Relaxed structures from a DFT study of these cases:
- the reaction O-H* + MoO2Cl2 → O-MoOCl2(OH)* at a full inhibitor layer of bis(dimethylamino)dimethylsilane (bound by SiMe2(NMe2)2 + H* → SiC4H12N* + C2H7N; 3.1 per nm²), less one molecule per cell, on amorphous Ta2O5 with 4.7 OH per nm²
- the reaction O-H* + MoO2Cl2 → O-MoO2Cl* + HCl at a full inhibitor layer of bis(dimethylamino)dimethylsilane (bound by SiMe2(NMe2)2 + H* → SiC4H12N* + C2H7N; 3.1 per nm²), less one molecule per cell, on amorphous Ta2O5 with 4.7 OH per nm²
- the reaction O-[C4H12NSi]* + MoO2Cl2 → O-MoO2Cl* + [C4H12NSi]Cl at a full inhibitor layer of bis(dimethylamino)dimethylsilane (bound by SiMe2(NMe2)2 + H* → SiC4H12N* + C2H7N; 3.1 per nm²), less one molecule per cell, on amorphous Ta2O5 with 4.7 OH per nm²
- the reaction O-[C4H12NSi]* + MoO2Cl2 → O-MoOCl2(O[C4H12NSi])* at a full inhibitor layer of bis(dimethylamino)dimethylsilane (bound by SiMe2(NMe2)2 + H* → SiC4H12N* + C2H7N; 3.1 per nm²) on amorphous Ta2O5 with 4.7 OH per nm²
- MoO2Cl2 adsorbed on a full inhibitor layer of bis(dimethylamino)dimethylsilane (bound by SiMe2(NMe2)2 + H* → SiC4H12N* + C2H7N; 3.1 per nm²), less one molecule per cell, on amorphous Ta2O5 with 4.7 OH per nm²
- the reaction O-H* + MoO2Cl2 → O-MoO2Cl* + HCl at a full inhibitor layer of bis(dimethylamino)dimethylsilane (bound by SiMe2(NMe2)2 + H* → SiC4H12N* + C2H7N; 3.1 per nm²) on amorphous Ta2O5 with 4.7 OH per nm²
- MoO2Cl2 adsorbed on a full inhibitor layer of bis(dimethylamino)dimethylsilane (bound by SiMe2(NMe2)2 + H* → SiC4H12N* + C2H7N; 3.1 per nm²) on amorphous Ta2O5 with 4.7 OH per nm²

They can include metastable forms and reference structures, such as a clean host or a free molecule. Learned potentials proposed many of the starting structures, and made any amorphous part.

A slab (C12Cl2H45MoN3O68Si3Ta24), relaxed in r2SCAN+rVV10 with the first 49 atoms held:
158
Lattice="11.1278 0 0 -0.443 11.4116 0 0 0 30" pbc="T T F"
H 3.724 9.519 6
H 2.882 7.387 6.176
O 2.842 9.295 6.318
O 2.924 6.495 6.567
H 0.595 9.244 6.573
H 1.854 0.684 7.546
O 0.745 9.534 7.479
H 6.773 5.905 7.679
O 9.882 7.999 7.74
O 7.698 6.181 7.752
O 4.599 10.291 7.785
O 2.536 0.328 8.125
O 4.84 5.154 8.054
Ta 2.679 9.712 8.248
Ta 3.183 6.081 8.387
O 7.596 0.341 8.471
O 9.711 10.951 8.577
H 5.228 4.593 8.747
O 1.61 5.16 8.701
O 10.525 2.332 8.774
O 10.202 5.142 8.752
Ta 9.133 6.652 8.841
O 3.209 7.957 8.753
Ta 5.841 0.005 9.033
O 1.934 2.64 8.963
Ta 10.502 9.309 9.037
O 4.866 1.625 9.154
Ta 9.224 1.087 9.33
Ta 0.371 3.85 9.551
O 7.918 2.576 9.663
O 1.227 9.525 9.707
Ta 3.028 1.444 9.814
O 8.508 8.423 9.819
O 3.427 10.754 9.916
O -0.254 7.551 10.129
O 3.652 5.793 10.381
O 8.093 5.995 10.474
O 5.946 4.169 10.618
O 5.814 10.594 10.649
Ta 7.89 4.029 10.814
O 9.86 3.814 10.904
O 9.649 0.663 11.041
O 5.704 8.032 10.97
O 10.435 9.963 11.014
O 1.763 1.004 11.234
O 3.557 2.826 11.165
O 1.224 3.877 11.188
Ta 7.494 7.897 11.373
O 2.809 8.551 11.393
Ta 4.335 4.615 11.548
Ta 0.815 8.46 11.536
Ta 4.379 9.508 11.625
Ta 0.229 0.009 12.215
O 1.298 6.747 12.383
O -0.05 2.031 12.544
O 7.737 9.398 12.464
O 3.792 11.212 12.53
O 8.003 3.527 12.59
Ta 1.938 2.717 12.712
O 1.017 10.004 12.697
O 10.307 8.076 12.773
O 2.929 4.608 12.942
O 5.381 5.532 12.869
Ta 10.046 3.6 12.982
O 9.971 5.443 12.957
O 7.717 6.832 12.998
O 4.759 8.945 13.359
O 9.713 11.108 13.69
O 1.616 0.871 13.752
O 3.514 2.327 13.765
O 0.789 3.925 13.814
Ta 1.753 5.883 13.955
Ta 3.47 0.369 14.093
Ta 9.657 6.985 14.103
Ta 8.2 10.17 14.174
O 6.728 11.317 14.185
Ta 6.498 5.946 14.325
O 2.951 7.154 14.513
O 9.425 3.152 14.742
O 0.169 6.543 14.948
O 8.668 8.464 14.935
O 2.877 10.083 15.002
O 8.327 5.661 15.135
O 6.256 4.274 15.233
O 5.605 7.178 15.29
Ta 4.103 8.627 15.253
H 3.136 3.956 15.356
O 4.812 0.822 15.459
O 2.611 4.715 15.655
Ta 7.984 3.682 15.84
Ta 6.476 0.186 16.044
H -0.093 9.561 16.033
O 5.453 9.761 15.969
H -0.009 11.323 16.009
O 7.372 1.974 16.158
O 8.076 10.764 16.185
H 3.038 5.117 16.521
C -0.228 10.458 16.643
O 3.457 8.107 16.993
H 7.251 8.527 17.101
H 0.669 6.411 17.24
H 0.533 10.434 17.43
Si 9.203 10.622 17.399
O 8.467 4.218 17.58
H 5.308 4.586 17.604
H 5.402 6.35 17.556
H 3.446 1.289 17.81
H 10.064 1.6 17.808
H 8.255 7.282 17.871
H 0.528 8.029 17.904
O 6.277 0.213 17.952
N 3.484 5.574 17.965
C 7.775 8.263 18.015
C 4.947 5.506 18.073
C 0.981 7.049 18.068
Si 2.823 7.206 18.184
C 9.64 0.785 18.402
H 8.66 3.683 18.361
N 8.743 9.278 18.374
H 2.813 11.054 18.399
H 3.259 3.545 18.468
H 1.782 4.507 18.617
C 3.558 0.652 18.692
H 8.625 1.057 18.698
C 2.862 4.518 18.771
H 7.027 8.149 18.816
H 6.015 3.025 19.01
H 0.57 6.642 18.995
H 5.274 5.507 19.12
Si 5.341 0.626 19.23
H 10.247 0.692 19.307
H 2.868 1.016 19.456
H 9.916 7.984 19.551
C 9.449 8.976 19.597
C 5.937 2.299 19.823
H 3.068 4.641 19.844
C 3.348 7.891 19.83
H 10.24 9.706 19.79
H 7.043 10.354 19.849
H 4.419 8.105 19.853
H 2.837 8.836 20.029
H 6.932 2.188 20.265
O 9.21 3.619 20.258
H 8.773 8.976 20.465
N 5.102 10.845 20.457
H 5.279 2.719 20.59
H 3.107 7.204 20.646
C 6.429 10.348 20.751
Cl 7.41 6.209 21.014
H 6.374 9.314 21.119
H 3.242 11.2 21.364
Mo 9.065 4.767 21.485
H 6.944 10.939 21.528
C 4.242 10.846 21.621
Cl -0.097 5.831 21.776
H 4.139 9.829 22.02
H 5.073 0.069 22.434
O 8.687 3.937 22.89

A slab (C12H45N3O66Si3Ta24), relaxed in r2SCAN+rVV10 with the first 49 atoms held:
153
Lattice="11.1278 0 0 -0.443 11.4116 0 0 0 30" pbc="T T F"
H 3.724 9.519 6
H 2.882 7.387 6.176
O 2.842 9.295 6.318
O 2.924 6.495 6.567
H 0.595 9.244 6.573
H 1.854 0.684 7.546
O 0.745 9.534 7.479
H 6.773 5.905 7.679
O 9.882 7.999 7.74
O 7.698 6.181 7.752
O 4.599 10.291 7.785
O 2.536 0.328 8.125
O 4.84 5.154 8.054
Ta 2.679 9.712 8.248
Ta 3.183 6.081 8.387
O 7.596 0.341 8.471
O 9.711 10.951 8.577
H 5.228 4.593 8.747
O 1.61 5.16 8.701
O 10.525 2.332 8.774
O 10.202 5.142 8.752
Ta 9.133 6.652 8.841
O 3.209 7.957 8.753
Ta 5.841 0.005 9.033
O 1.934 2.64 8.963
Ta 10.502 9.309 9.037
O 4.866 1.625 9.154
Ta 9.224 1.087 9.33
Ta 0.371 3.85 9.551
O 7.918 2.576 9.663
O 1.227 9.525 9.707
Ta 3.028 1.444 9.814
O 8.508 8.423 9.819
O 3.427 10.754 9.916
O -0.254 7.551 10.129
O 3.652 5.793 10.381
O 8.093 5.995 10.474
O 5.946 4.169 10.618
O 5.814 10.594 10.649
Ta 7.89 4.029 10.814
O 9.86 3.814 10.904
O 9.649 0.663 11.041
O 5.704 8.032 10.97
O 10.435 9.963 11.014
O 1.763 1.004 11.234
O 3.557 2.826 11.165
O 1.224 3.877 11.188
Ta 7.494 7.897 11.373
O 2.809 8.551 11.393
Ta 4.335 4.615 11.547
Ta 0.816 8.46 11.535
Ta 4.379 9.509 11.626
Ta 0.229 0.007 12.217
O 1.295 6.745 12.38
O -0.049 2.029 12.547
O 7.735 9.393 12.471
O 3.797 11.213 12.533
O 8.003 3.523 12.588
Ta 1.94 2.714 12.712
O 1.015 10.002 12.699
O 10.307 8.077 12.773
O 2.929 4.608 12.941
O 5.381 5.54 12.862
Ta 10.046 3.598 12.98
O 9.967 5.44 12.96
O 7.72 6.828 12.998
O 4.76 8.942 13.357
O 9.71 11.107 13.69
O 1.623 0.871 13.751
O 3.516 2.331 13.77
O 0.788 3.923 13.815
Ta 1.751 5.881 13.952
Ta 3.48 0.371 14.098
Ta 9.656 6.987 14.101
Ta 8.199 10.171 14.182
O 6.733 11.321 14.197
Ta 6.502 5.943 14.318
O 2.948 7.156 14.503
O 9.413 3.153 14.737
O 0.167 6.54 14.948
O 8.668 8.46 14.939
O 2.879 10.082 15
O 6.261 4.244 15.186
O 8.322 5.664 15.152
H 3.144 3.957 15.344
O 5.597 7.161 15.289
Ta 4.1 8.623 15.25
O 4.823 0.814 15.463
O 2.628 4.721 15.647
Ta 7.966 3.661 15.834
H -0.101 9.552 16.03
O 5.459 9.744 15.967
H -0.009 11.312 15.975
Ta 6.48 0.17 16.069
O 7.367 1.964 16.211
O 8.075 10.756 16.198
H 3.072 5.125 16.505
C -0.227 10.46 16.625
O 3.442 8.104 16.984
H 0.692 6.336 17.238
H 7.301 8.488 17.169
H 0.543 10.447 17.404
Si 9.217 10.645 17.408
O 8.44 4.211 17.588
H 5.382 4.648 17.589
H 5.425 6.415 17.573
H 3.363 1.195 17.816
H 10.054 1.637 17.759
H 8.702 5.125 17.753
H 8.472 7.323 17.81
N 3.527 5.578 17.95
H 0.521 7.967 17.867
O 6.247 0.174 17.966
C 7.895 8.238 18.046
C 4.991 5.548 18.07
C 0.984 6.996 18.056
Si 2.825 7.192 18.177
H 2.836 10.914 18.291
C 9.662 0.823 18.376
H 3.34 3.534 18.414
N 8.76 9.331 18.424
H 1.849 4.466 18.581
C 3.506 0.509 18.655
H 8.656 1.099 18.696
C 2.927 4.494 18.736
H 7.209 7.993 18.869
H 5.788 2.991 18.985
H 0.573 6.603 18.989
H 5.309 5.538 19.12
Si 5.278 0.565 19.231
H 10.298 0.756 19.263
H 2.779 0.773 19.427
H 10.041 8.139 19.611
C 9.478 9.08 19.656
C 5.783 2.268 19.802
H 3.133 4.599 19.81
C 3.331 7.9 19.816
H 4.38 8.206 19.813
H 7.013 10.325 19.846
H 10.191 9.881 19.867
H 2.747 8.798 20.036
H 6.796 2.242 20.215
H 8.793 9.011 20.512
N 5.071 10.799 20.466
H 5.117 2.645 20.583
H 3.169 7.191 20.632
C 6.405 10.315 20.752
H 6.361 9.281 21.122
H 3.214 11.14 21.385
H 6.917 10.912 21.526
C 4.218 10.792 21.635
H 4.124 9.775 22.035
H 5.049 0.018 22.446

A slab (C12H45N3O66Si3Ta24), relaxed in r2SCAN+rVV10 with the first 49 atoms held:
153
Lattice="11.1278 0 0 -0.443 11.4116 0 0 0 30" pbc="T T F"
H 3.724 9.519 6
H 2.882 7.387 6.176
O 2.842 9.295 6.318
O 2.924 6.495 6.567
H 0.595 9.244 6.573
H 1.854 0.684 7.546
O 0.745 9.534 7.479
H 6.773 5.905 7.679
O 9.882 7.999 7.74
O 7.698 6.181 7.752
O 4.599 10.291 7.785
O 2.536 0.328 8.125
O 4.84 5.154 8.054
Ta 2.679 9.712 8.248
Ta 3.183 6.081 8.387
O 7.596 0.341 8.471
O 9.711 10.951 8.577
H 5.228 4.593 8.747
O 1.61 5.16 8.701
O 10.525 2.332 8.774
O 10.202 5.142 8.752
Ta 9.133 6.652 8.841
O 3.209 7.957 8.753
Ta 5.841 0.005 9.033
O 1.934 2.64 8.963
Ta 10.502 9.309 9.037
O 4.866 1.625 9.154
Ta 9.224 1.087 9.33
Ta 0.371 3.85 9.551
O 7.918 2.576 9.663
O 1.227 9.525 9.707
Ta 3.028 1.444 9.814
O 8.508 8.423 9.819
O 3.427 10.754 9.916
O -0.254 7.551 10.129
O 3.652 5.793 10.381
O 8.093 5.995 10.474
O 5.946 4.169 10.618
O 5.814 10.594 10.649
Ta 7.89 4.029 10.814
O 9.86 3.814 10.904
O 9.649 0.663 11.041
O 5.704 8.032 10.97
O 10.435 9.963 11.014
O 1.763 1.004 11.234
O 3.557 2.826 11.165
O 1.224 3.877 11.188
Ta 7.494 7.897 11.373
O 2.809 8.551 11.393
Ta 4.328 4.616 11.554
Ta 0.807 8.435 11.553
Ta 4.373 9.503 11.609
Ta 0.226 0.001 12.212
O -0.045 2.027 12.535
O 1.295 6.79 12.456
O 7.715 9.4 12.47
O 3.778 11.171 12.526
O 8.007 3.534 12.594
Ta 1.948 2.716 12.708
O 10.253 8.084 12.739
O 1.011 10.001 12.707
O 5.37 5.547 12.866
Ta 10.053 3.596 12.973
O 2.924 4.605 12.959
O 9.988 5.437 12.982
O 7.711 6.824 12.992
O 4.772 8.926 13.356
O 3.554 2.264 13.667
O 9.702 11.103 13.687
O 1.596 0.874 13.783
O 0.785 3.903 13.83
Ta 1.768 5.856 14.046
Ta 3.439 0.346 14.076
Ta 9.653 7.002 14.097
Ta 8.188 10.174 14.172
O 6.716 11.337 14.173
Ta 6.5 5.94 14.315
O 3.026 7.085 14.569
O 9.431 3.131 14.738
O 8.657 8.477 14.94
O 0.15 6.638 14.954
O 2.879 10.042 14.993
O 8.331 5.649 15.139
O 6.256 4.266 15.214
Ta 4.136 8.622 15.215
O 5.651 7.178 15.31
O 4.774 0.803 15.451
Ta 7.982 3.679 15.811
O 2.22 4.883 15.803
H 1.766 4.038 15.873
Ta 6.451 0.194 16.012
O 5.47 9.76 15.959
H -0.068 11.315 15.989
O 7.346 1.98 16.145
H -0.116 9.559 16.144
O 8.054 10.782 16.185
C -0.271 10.496 16.685
H 2.95 5.322 17.047
O 3.525 8.129 17.017
H 7.307 8.493 17.13
H 5.274 6.224 17.349
H 0.659 6.88 17.266
Si 9.152 10.677 17.422
H 5.053 4.469 17.476
H 0.488 10.548 17.473
O 8.449 4.159 17.595
H 3.471 1.615 17.686
H 9.981 1.674 17.714
O 6.232 0.241 17.934
C 4.838 5.427 17.949
H 8.421 7.36 17.919
N 3.366 5.605 18.013
C 7.829 8.278 18.059
H 2.753 11.347 18.116
C 1.012 7.334 18.196
Si 2.856 7.366 18.25
H 0.63 8.357 18.22
H 8.476 3.475 18.273
C 9.582 0.886 18.361
C 3.515 0.903 18.515
N 8.655 9.402 18.463
H 8.56 1.141 18.65
H 3.121 3.652 18.764
H 7.073 8.072 18.832
H 6.111 3.087 18.912
H 1.681 4.685 18.881
C 2.765 4.659 18.979
H 5.257 5.447 18.955
H 0.574 6.799 19.042
Si 5.265 0.754 19.139
H 10.203 0.849 19.259
H 2.794 1.215 19.275
C 5.94 2.396 19.74
H 9.905 8.259 19.732
C 9.31 9.182 19.734
H 6.747 10.268 19.82
C 3.575 7.886 19.874
H 3.616 8.98 19.913
H 3.051 4.929 19.997
H 4.606 7.542 19.981
H 9.98 10.009 19.98
H 6.897 2.235 20.245
N 4.871 10.99 20.405
H 5.274 2.885 20.457
H 8.579 9.095 20.549
H 2.997 7.526 20.727
C 6.142 10.368 20.722
H 5.979 9.366 21.141
H 3.52 0.199 21.302
H 6.719 10.941 21.468
C 4.034 11.161 21.574
H 3.822 10.189 22.038
H 4.945 0.383 22.345

A slab (C12Cl2H45MoN3O68Si3Ta24), relaxed in r2SCAN+rVV10 with the first 49 atoms held:
158
Lattice="11.1278 0 0 -0.443 11.4116 0 0 0 30" pbc="T T F"
H 3.724 9.519 6
H 2.882 7.387 6.176
O 2.842 9.295 6.318
O 2.924 6.495 6.567
H 0.595 9.244 6.573
H 1.854 0.684 7.546
O 0.745 9.534 7.479
H 6.773 5.905 7.679
O 9.882 7.999 7.74
O 7.698 6.181 7.752
O 4.599 10.291 7.785
O 2.536 0.328 8.125
O 4.84 5.154 8.054
Ta 2.679 9.712 8.248
Ta 3.183 6.081 8.387
O 7.596 0.341 8.471
O 9.711 10.951 8.577
H 5.228 4.593 8.747
O 1.61 5.16 8.701
O 10.525 2.332 8.774
O 10.202 5.142 8.752
Ta 9.133 6.652 8.841
O 3.209 7.957 8.753
Ta 5.841 0.005 9.033
O 1.934 2.64 8.963
Ta 10.502 9.309 9.037
O 4.866 1.625 9.154
Ta 9.224 1.087 9.33
Ta 0.371 3.85 9.551
O 7.918 2.576 9.663
O 1.227 9.525 9.707
Ta 3.028 1.444 9.814
O 8.508 8.423 9.819
O 3.427 10.754 9.916
O -0.254 7.551 10.129
O 3.652 5.793 10.381
O 8.093 5.995 10.474
O 5.946 4.169 10.618
O 5.814 10.594 10.649
Ta 7.89 4.029 10.814
O 9.86 3.814 10.904
O 9.649 0.663 11.041
O 5.704 8.032 10.97
O 10.435 9.963 11.014
O 1.763 1.004 11.234
O 3.557 2.826 11.165
O 1.224 3.877 11.188
Ta 7.494 7.897 11.373
O 2.809 8.551 11.393
Ta 0.813 8.46 11.544
Ta 4.328 4.615 11.554
Ta 4.383 9.495 11.622
Ta 0.22 0.013 12.215
O -0.04 2.037 12.537
O 1.308 6.791 12.459
O 7.72 9.394 12.461
O 3.777 11.161 12.535
O 8.017 3.552 12.597
Ta 1.961 2.707 12.722
O 1.017 10.014 12.7
O 5.382 5.553 12.85
O 10.289 8.089 12.758
Ta 10.067 3.613 12.959
O 2.936 4.591 12.982
O 10.014 5.45 12.981
O 7.739 6.817 12.986
O 4.778 8.9 13.347
O 3.558 2.237 13.663
O 9.69 11.113 13.675
O 1.586 0.869 13.784
O 0.796 3.907 13.85
Ta 1.747 5.862 14.014
Ta 3.429 0.313 14.088
Ta 9.661 7.016 14.109
Ta 8.173 10.185 14.169
O 6.71 11.339 14.157
Ta 6.529 5.932 14.291
O 3.049 7.02 14.573
O 9.415 3.123 14.72
O 8.649 8.473 14.932
O 0.158 6.632 14.967
O 2.881 9.998 14.981
O 8.346 5.635 15.146
O 6.277 4.226 15.152
Ta 4.138 8.578 15.236
O 5.681 7.162 15.284
O 4.757 0.77 15.457
Ta 7.969 3.643 15.782
H -0.028 11.131 15.833
O 2.145 4.884 15.917
O 5.49 9.735 15.924
Ta 6.435 0.164 16.027
O 7.34 1.957 16.121
H -0.127 9.393 16.14
H 1.459 4.26 16.194
O 8.057 10.777 16.16
C -0.247 10.378 16.595
H 2.545 5.292 16.822
H 5.035 5.872 17.047
O 3.598 8.086 17.006
H 7.212 8.645 17.223
H 10.116 1.642 17.403
H 4.577 4.198 17.392
H 0.523 10.47 17.366
Si 9.207 10.679 17.355
O 8.46 4.08 17.614
O 0.189 3.891 17.725
H 3.508 1.666 17.793
C 4.609 5.213 17.801
O 6.228 0.235 17.925
H 0.701 7.581 17.946
H 8.243 7.467 18.047
N 3.243 5.656 18.13
C 9.737 0.948 18.161
C 7.736 8.44 18.154
H 3.183 0.027 18.351
Si 3.13 7.412 18.403
H 8.75 1.268 18.501
N 8.676 9.496 18.473
C 3.576 1.002 18.658
Mo 9.962 4.295 18.653
H 5.257 5.216 18.686
H 6.288 3.104 18.797
C 1.376 7.872 18.754
H 2.62 3.802 18.92
H 1.327 8.96 18.851
H 10.432 0.957 19.002
O 10.07 5.948 18.999
H 6.988 8.349 18.95
Si 5.354 0.826 19.186
C 2.717 4.844 19.234
H 2.93 1.403 19.442
H 1.732 5.203 19.534
C 6.127 2.456 19.66
H 1 7.446 19.684
H 5.22 7.414 19.73
H 9.923 8.324 19.712
C 9.375 9.275 19.72
C 4.238 7.883 19.807
H 4.387 8.968 19.821
H 10.102 10.069 19.912
H 7.007 10.657 20.02
H 7.1 2.288 20.133
H 3.383 4.878 20.106
H 8.388 6.472 20.177
H 5.51 3.003 20.378
N 5.011 11.099 20.473
H 8.677 9.253 20.568
Cl 10.065 3.277 20.672
H 3.803 7.584 20.764
Cl 7.452 5.983 20.921
C 6.328 10.643 20.876
H 6.275 9.61 21.244
H 3.061 11.355 21.208
C 4.056 11.077 21.56
H 6.761 11.259 21.68
H 3.989 10.068 21.983
H 4.774 0.345 22.382

A slab (C12ClH44MoN3O68Si3Ta24), relaxed in r2SCAN+rVV10 with the first 49 atoms held:
156
Lattice="11.1278 0 0 -0.443 11.4116 0 0 0 30" pbc="T T F"
H 3.724 9.519 6
H 2.882 7.387 6.176
O 2.842 9.295 6.318
O 2.924 6.495 6.567
H 0.595 9.244 6.573
H 1.854 0.684 7.546
O 0.745 9.534 7.479
H 6.773 5.905 7.679
O 9.882 7.999 7.74
O 7.698 6.181 7.752
O 4.599 10.291 7.785
O 2.536 0.328 8.125
O 4.84 5.154 8.054
Ta 2.679 9.712 8.248
Ta 3.183 6.081 8.387
O 7.596 0.341 8.471
O 9.711 10.951 8.577
H 5.228 4.593 8.747
O 1.61 5.16 8.701
O 10.525 2.332 8.774
O 10.202 5.142 8.752
Ta 9.133 6.652 8.841
O 3.209 7.957 8.753
Ta 5.841 0.005 9.033
O 1.934 2.64 8.963
Ta 10.502 9.309 9.037
O 4.866 1.625 9.154
Ta 9.224 1.087 9.33
Ta 0.371 3.85 9.551
O 7.918 2.576 9.663
O 1.227 9.525 9.707
Ta 3.028 1.444 9.814
O 8.508 8.423 9.819
O 3.427 10.754 9.916
O -0.254 7.551 10.129
O 3.652 5.793 10.381
O 8.093 5.995 10.474
O 5.946 4.169 10.618
O 5.814 10.594 10.649
Ta 7.89 4.029 10.814
O 9.86 3.814 10.904
O 9.649 0.663 11.041
O 5.704 8.032 10.97
O 10.435 9.963 11.014
O 1.763 1.004 11.234
O 3.557 2.826 11.165
O 1.224 3.877 11.188
Ta 7.494 7.897 11.373
O 2.809 8.551 11.393
Ta 0.813 8.461 11.543
Ta 4.329 4.616 11.554
Ta 4.383 9.494 11.623
Ta 0.22 0.012 12.216
O -0.037 2.034 12.535
O 1.312 6.791 12.457
O 7.719 9.392 12.468
O 3.779 11.155 12.541
O 8.016 3.553 12.596
Ta 1.964 2.704 12.721
O 1.02 10.014 12.698
O 5.379 5.558 12.846
O 10.29 8.087 12.758
Ta 10.071 3.611 12.953
O 2.937 4.588 12.984
O 10.017 5.448 12.978
O 7.738 6.817 12.984
O 4.775 8.89 13.348
O 3.561 2.232 13.662
O 9.696 11.105 13.68
O 1.588 0.868 13.784
O 0.795 3.906 13.848
Ta 1.743 5.859 14.01
Ta 3.428 0.308 14.092
Ta 9.66 7.013 14.108
Ta 8.177 10.183 14.177
O 6.722 11.351 14.163
Ta 6.527 5.929 14.289
O 3.041 7.016 14.586
O 9.411 3.105 14.706
O 8.651 8.469 14.934
O 0.157 6.626 14.965
O 2.883 9.992 14.985
O 6.273 4.219 15.141
O 8.346 5.628 15.133
Ta 4.14 8.571 15.236
O 5.677 7.149 15.291
O 4.757 0.765 15.461
Ta 7.967 3.632 15.765
O 2.132 4.877 15.916
O 5.501 9.73 15.907
H -0.028 11.233 15.919
Ta 6.438 0.158 16.026
O 7.336 1.955 16.141
H -0.12 9.476 16.095
H 1.454 4.246 16.202
O 8.057 10.768 16.171
C -0.249 10.424 16.622
H 2.5 5.312 16.8
O 3.626 8.094 17.022
H 4.992 5.823 17.052
H 7.208 8.592 17.21
H 4.456 4.17 17.378
H 0.512 10.458 17.407
Si 9.193 10.653 17.382
H 10.078 1.615 17.547
O 0.224 3.694 17.585
O 8.496 4.107 17.572
H 3.519 1.662 17.823
C 4.54 5.175 17.801
O 6.229 0.214 17.927
H 8.228 7.391 18.025
H 0.78 7.886 18.103
C 7.739 8.371 18.133
N 3.202 5.682 18.153
C 9.668 0.89 18.256
H 3.176 0.03 18.387
Si 3.195 7.438 18.439
N 8.701 9.407 18.447
Mo 10.074 4.347 18.489
H 8.666 1.199 18.559
O 10.333 6.005 18.595
C 3.588 0.997 18.689
H 5.196 5.131 18.678
H 6.298 3.08 18.779
H 2.511 3.846 18.923
C 1.509 8.037 18.9
H 7 8.294 18.939
H 10.318 0.877 19.133
H 1.586 9.112 19.088
Si 5.37 0.809 19.192
C 2.645 4.881 19.246
H 2.957 1.411 19.479
H 1.676 5.278 19.55
C 6.148 2.443 19.652
H 5.336 7.283 19.695
H 9.905 8.186 19.672
C 9.407 9.163 19.686
H 1.121 7.578 19.811
C 4.392 7.819 19.802
H 4.61 8.892 19.818
H 10.172 9.924 19.861
H 7.056 10.687 20.036
H 7.125 2.281 20.114
H 3.308 4.879 20.123
H 5.532 2.992 20.37
H 8.721 9.175 20.544
N 5.048 11.085 20.482
Cl 10.068 3.561 20.616
H 3.959 7.546 20.769
C 6.377 10.671 20.891
H 3.088 11.288 21.2
H 6.352 9.642 21.274
C 4.084 11.022 21.558
H 6.794 11.309 21.687
H 4.03 10.002 21.958
H 4.78 0.277 22.397
